Relaxed point defects in YRuO3 (Pnma)

Each is one defect in a periodic cell, named by the atoms that it adds and removes. Nearby atoms may have rearranged, and its site needn't be the most stable one. Unless it was free, the lattice is the bulk crystal's, which may come from another functional.

One O vacancy (O47Ru16Y16), relaxed in r2SCAN:
79
Lattice="0 0 -10.3349 -5.897 7.504 -5.1674 11.7939 0 20.6698" pbc="T T T"
O -2.67 5.622 -11.039
O -4.764 7.086 -9.42
O -1.849 4.19 -8.677
O -1.839 7.072 -8.669
O -0.303 1.886 -8.39
Y -3.41 5.644 -7.925
Ru 0.118 0.034 -7.661
O -1.126 3.332 -6.1
O -2.605 5.635 -5.838
Ru 2.819 0.021 -5.318
Y 0.442 1.941 -5.281
Y -0.484 5.644 -5.008
O 1.096 4.199 -4.252
O -4.753 7.076 -4.205
O -1.827 4.183 -3.519
O -1.879 7.093 -3.485
O -0.356 1.888 -3.221
Y -3.431 5.562 -2.78
Ru -0.001 3.769 -2.568
Y 3.411 1.853 -2.459
O 0.333 5.646 -1.902
O 1.824 0.446 -1.663
O 1.845 3.323 -1.67
O 4.791 0.442 -0.918
O -1.116 3.324 -0.91
Y 0.474 1.899 -0.156
Ru 2.945 0.009 -0.002
Ru 2.943 3.765 -0.007
Y -0.537 5.66 0.18
O 2.592 1.887 0.669
O 1.096 4.22 0.909
O 1.076 7.098 0.888
O 4.048 4.209 1.666
O 4.046 7.087 1.673
O 5.524 1.888 1.899
Y 2.461 5.649 2.406
Ru 5.872 0.009 2.58
Ru -0.005 3.767 2.575
Ru 5.891 3.762 2.585
Y 3.419 1.879 2.741
O 0.347 5.645 3.255
O 1.814 3.274 3.499
O 4.686 0.446 4.205
O 4.765 3.3 4.23
O 3.304 5.638 4.485
Y 6.352 1.866 4.983
Ru 2.935 3.767 5.148
Y 5.419 5.662 5.357
O 2.608 1.885 5.785
O 8.478 1.882 5.835
O 6.979 4.181 6.063
O 1.101 7.079 6.089
O 4.045 4.211 6.819
O 4.071 7.091 6.835
O 5.532 1.888 7.061
Y 2.471 5.651 7.584
Ru 5.878 3.758 7.746
Ru 5.89 0.015 7.752
Y 9.313 1.877 7.914
O 6.277 5.625 8.445
O 7.742 0.429 8.665
O 7.724 3.301 8.658
O 10.701 0.435 9.422
O 4.777 3.315 9.408
O 3.303 5.64 9.659
Y 6.369 1.885 10.16
Ru 8.848 0.004 10.336
Ru 8.834 3.752 10.334
Y 5.417 5.645 10.499
O 8.493 1.878 11.009
O 6.997 4.201 11.253
Ru 5.892 7.503 12.917
Y 9.346 1.848 13.08
O 6.254 5.629 13.6
O 7.732 0.434 13.824
O 7.733 3.298 13.826
O 10.722 0.449 14.632
Ru 8.84 0.011 15.5
Ru 8.828 3.751 15.484
